Relaxed structures from a DFT study of these cases:
- a top In atom (originally bonded to 5 O) carrying 3 Cl and 1 py (the surface has 3 H on its O atoms; py = pyridine) on bare bixbyite In2O3(111)
- the reaction InCl3(py)* + pyridine(g) → InCl3(py)2* (py = pyridine) at a top In atom (originally bonded to 5 O) on bare bixbyite In2O3(111)
- the reaction InCl3(py)2* + 3 H* (on O) → In vacancy holding 3 H + InCl3(py)2(g) (py = pyridine) at a top In atom (originally bonded to 5 O) on bare bixbyite In2O3(111)
- a top In atom (originally bonded to 5 O) carrying 3 Cl and 2 py (the surface has 3 H on its O atoms; py = pyridine) on bare bixbyite In2O3(111)
- the reaction In* + 3 HCl(g) + 2 pyridine(g) → In vacancy holding 3 H + InCl3(py)2(g) (py = pyridine) at a top In atom (originally bonded to 5 O) on bare bixbyite In2O3(111)
- the etch reaction 1/2 In2O3(s) + 3 HCl(g) + 2 pyridine(g) → InCl3(py)2(g) + 1.5 H2O(g) (py = pyridine) of bulk In2O3 (Ia-3)

They can include metastable forms and reference structures, such as a clean host or a free molecule. Learned potentials proposed many of the starting structures, and made any amorphous part.

A slab (C10Cl3H13In48N2O72), relaxed in r2SCAN+rVV10 with the first 40 atoms held:
148
Lattice="14.3236 0 0 -7.1618 12.4046 0 0 0 27.5" pbc="T T F"
O -0.072 6.263 6
O 1.769 9.211 6
O -1.705 9.331 6
O 3.417 6.011 6.369
O -3.668 6.436 6.37
O 0.243 12.359 6.369
O 10.505 0.03 6.508
O 8.788 2.981 6.468
O 1.933 3.287 6.508
O 5.347 3.3 6.468
O 7.343 6.12 6.468
O 9.039 9.083 6.508
In -0.003 8.268 6.784
In 6.966 1.944 6.857
In 9.152 5.06 6.857
In 5.36 5.396 6.857
In -1.804 5.543 6.966
In 3.259 8.071 6.965
In -1.463 11.191 6.966
In 10.611 2.016 7.104
In 3.6 2.203 7.105
In 1.517 5.307 7.093
In 7.267 8.181 7.105
In -3.327 8.433 7.094
In 1.802 11.065 7.093
In 0.326 2.225 7.333
In -5.4 11.005 7.333
In 5.066 11.575 7.333
O 1.904 0.682 7.372
O 12.775 1.308 7.37
O 6.798 10.41 7.373
O 5.116 0.781 7.595
O 11.085 4.04 7.595
O 5.277 7.579 7.595
O -0.346 4.232 7.854
O 3.665 9.989 7.854
O -3.326 10.585 7.854
O 1.596 7.308 8.069
O -1.633 7.364 8.07
O 0.03 10.133 8.069
O 7.242 2.185 8.945
O 8.771 5.151 8.938
O 5.428 5.061 8.973
O 10.527 1.808 9.219
O 3.487 2.374 9.248
O 7.473 8.209 9.231
O 1.963 4.835 9.403
O -3.924 8.31 9.361
O 1.97 11.624 9.357
O 0.301 1.983 9.468
O -5.581 11.147 9.483
O 5.277 11.676 9.471
In 10.522 3.988 9.728
In 2.059 0.841 9.805
In 5.374 1.328 9.804
In 12.575 1.36 9.83
In 5.574 7.114 9.761
In 6.845 10.217 9.814
In 0.003 4.136 9.966
In 7.132 4.129 9.977
In -3.562 10.34 9.976
In 3.565 10.326 9.98
In 1.747 6.891 10.101
In 8.961 6.972 10.14
In -2.053 7.443 10.113
In 0.288 10.441 10.12
In 8.726 1.139 10.151
In 3.826 4.228 10.328
O -0.293 6.271 10.45
O 1.885 8.973 10.495
O -1.602 9.554 10.493
O -1.946 3.401 10.574
O 5.179 9.026 10.593
O -3.235 12.383 10.638
O 6.839 0.068 10.749
O 10.807 5.871 10.673
O 3.786 6.442 10.76
O 5.573 3.107 11.04
O 8.884 3.25 10.955
O 7.099 6.089 10.989
O 1.67 0.988 11.86
O 12.699 0.965 11.886
O 7.123 10.554 11.863
O 0.264 4.055 12.097
O 3.476 10.678 12.11
O 9.148 0.737 12.237
O -3.788 10.125 12.152
O 9.204 7.542 12.312
O 3.151 4.238 12.434
O -1.972 7.519 12.369
O 0.287 10.242 12.438
H 6.457 2.549 12.575
In -0.384 6.054 12.595
O 1.46 7.008 12.647
In 2.053 9.129 12.643
In -1.77 9.608 12.678
In 10.714 6.084 12.796
In -3.867 12.233 12.79
In 7.23 0.011 12.858
In -1.559 2.975 12.857
In 3.531 6.266 12.864
In 5.331 9.6 12.853
In 11.05 0.182 13.022
In 1.729 2.807 12.979
In 9.051 2.908 13.02
In 7.413 6.421 13.043
In 8.617 9.513 12.96
In 14.295 0.027 13.113
H 5.454 4.646 13.199
O 7.039 2.162 13.28
O -1.977 4.988 13.461
O 8.966 5.007 13.468
O 5.495 5.56 13.527
O 3.776 8.247 13.458
O 6.936 8.368 13.639
O 10.913 2.254 13.655
O -1.865 11.742 13.659
O -5.492 11.375 13.915
O 0.028 2.006 13.956
O 5.403 11.454 13.957
O 3.142 1.587 14.119
H 2.567 1.198 14.795
H 4.858 2.204 15.02
Cl -1.649 8.965 15.125
Cl 1.102 11.711 15.099
H 5.597 4.501 15.604
C 5.606 2.373 15.787
In -1.503 11.502 15.796
C 6.016 3.653 16.131
H -3.949 9.547 16.116
N 6.098 1.283 16.395
C -4.453 10.45 16.44
N -3.708 11.561 16.46
H 7.967 9.523 16.739
C -5.79 10.444 16.801
C 2.888 0.298 16.884
H 3.534 1.166 16.929
C 6.983 3.809 17.11
C 1.552 0.378 17.231
C -6.389 11.634 17.176
C 7.038 1.435 17.346
H 7.332 4.797 17.387
H 6.878 11.67 17.409
H 1.132 1.33 17.527
C 7.505 2.678 17.725
H 7.405 0.524 17.799
Cl -0.915 10.711 17.995
H 8.266 2.749 18.49

A molecule (C10Cl3H10InN2), relaxed in r2SCAN+rVV10:
26
C10Cl3H10InN2
In 0.064 0.089 0.079
Cl 0.965 -1.513 -1.438
Cl -2.311 0.16 0.268
Cl 1.472 1.546 1.342
N -0.084 1.664 -1.643
C -0.524 1.249 -2.837
C -0.752 2.128 -3.882
C -0.518 3.481 -3.681
C -0.064 3.907 -2.442
C 0.14 2.967 -1.445
H -0.681 0.183 -2.94
H -1.105 1.751 -4.832
H -0.687 4.192 -4.48
H 0.131 4.952 -2.241
H 0.5 3.239 -0.46
N 0.185 -1.528 1.765
C -0.769 -2.464 1.833
C -0.692 -3.528 2.715
C 0.411 -3.627 3.55
C 1.4 -2.657 3.474
C 1.251 -1.621 2.567
H -1.61 -2.331 1.164
H -1.487 -4.262 2.74
H 0.499 -4.449 4.25
H 2.277 -2.694 4.106
H 1.986 -0.832 2.469
